Relaxed structures: P-3m1 Ag2F(10-10) on I4/mmm SnF4(001)

2 cells of Ag2F(10-10) on 2 of SnF4(001), with [1-210] along [110]; the film is strained by +0.6% and −3.2% in the plane and +1.6% along its normal. The learned potential PET-MAD placed the film on the substrate, for up to three pairs of terminations. DFT then relaxed up to 6 Å on each side of the interface, with the rest of the substrate held and the rest of the film rigid, and the same atoms of each slab alone.

The interface (20 Ag, 50 F and 10 Sn atoms), relaxed in r2SCAN+rVV10:
80
Lattice="4.0647 4.0647 0 -4.0647 4.0647 0 0 0 46.08" pbc="T T F"
F -0.011 4.065 6.628
F 4.053 4.065 6.628
F -0.002 2.03 8.491
F -2.037 4.061 8.491
Sn -0.004 4.061 8.506
F 2.028 4.061 8.491
Sn 4.061 4.061 8.506
F -0.002 6.095 8.491
F -0.004 4.067 10.396
F 4.061 4.067 10.396
F -2.034 2.034 10.529
F 2.03 2.034 10.529
Sn -2.032 2.032 12.42
F 0 2.032 12.42
Sn 2.032 2.032 12.42
F -2.032 4.065 12.42
F 2.032 4.065 12.42
F 0 6.097 12.42
F 0 0 14.323
F -2.032 2.032 14.32
F 2.032 2.032 14.32
F 0 4.065 14.323
Sn 0 0 16.223
F 0 2.032 16.223
F -2.032 4.065 16.223
Sn 0 4.065 16.223
F 2.032 4.065 16.223
F 0 6.097 16.223
F 0 0 18.124
F -2.032 2.032 18.126
F 2.032 2.032 18.126
F 0 4.065 18.124
Sn -2.032 2.032 20.026
F 0 2.032 20.026
Sn 2.032 2.032 20.026
F -2.032 4.065 20.026
F 2.032 4.065 20.026
F 0 6.097 20.026
F -2.039 2.039 21.932
F 2.032 2.033 21.931
F 0.03 4.024 21.89
F 4.027 4.075 21.919
Sn -0.004 4.052 23.786
Sn -0.006 8.12 23.818
F -2.036 4.035 23.861
F -0.019 6.085 23.878
F 0.014 2.022 23.996
F 2.025 4.072 24.01
F -0.128 4.139 25.711
F -3.957 3.963 25.752
Ag -2.752 3.165 27.674
Ag -0.716 5.212 27.706
F 1.613 4.918 28.086
F -0.486 2.89 28.254
Ag -0.357 0.751 29.101
Ag 1.68 2.796 29.062
Ag -1.853 4.295 30.115
Ag 0.175 6.327 30.117
F -1.613 2.01 30.935
F 0.439 4.042 30.913
Ag 0.634 1.81 31.767
Ag 2.665 3.842 31.777
Ag -2.883 3.287 32.694
Ag -0.847 5.314 32.694
F -0.62 3.039 33.555
F 1.412 5.071 33.555
Ag -0.373 0.81 34.42
Ag 1.659 2.842 34.42
Ag -1.844 4.303 35.322
Ag 0.188 6.335 35.322
F -1.758 2.195 36.436
F 0.274 4.228 36.436
Ag 0.599 1.859 36.891
Ag 2.631 3.891 36.891
Ag -3.063 3.485 38.206
Ag -1.031 5.517 38.206
Ag -0.788 1.21 39.239
Ag 1.244 3.242 39.239
F -1.045 3.504 39.421
F 0.987 5.537 39.421

The strained slab of P-3m1 Ag2F(10-10) alone (20 Ag and 10 F atoms), relaxed in r2SCAN+rVV10:
30
Lattice="4.0647 4.0647 0 -4.0647 4.0647 0 0 0 25.6" pbc="T T F"
F -0.142 2.57 6.926
F 1.89 4.603 6.926
Ag -2.432 2.829 7.147
Ag -0.4 4.861 7.147
Ag -0.155 0.551 8.133
Ag 1.877 2.583 8.133
Ag -1.8 4.228 9.48
Ag 0.232 6.26 9.48
F -1.455 1.853 9.936
F 0.577 3.885 9.936
Ag 0.65 1.783 11.01
Ag 2.682 3.815 11.01
Ag -2.884 3.277 11.967
Ag -0.852 5.309 11.967
F -0.629 3.036 12.797
F 1.403 5.068 12.797
Ag -0.382 0.807 13.661
Ag 1.65 2.839 13.661
Ag -1.853 4.3 14.564
Ag 0.179 6.332 14.564
F -1.767 2.192 15.678
F 0.265 4.225 15.678
Ag 0.59 1.856 16.133
Ag 2.622 3.888 16.133
Ag -3.072 3.482 17.447
Ag -1.04 5.515 17.447
Ag -0.797 1.207 18.48
Ag 1.235 3.239 18.48
F -1.054 3.502 18.662
F 0.978 5.534 18.662
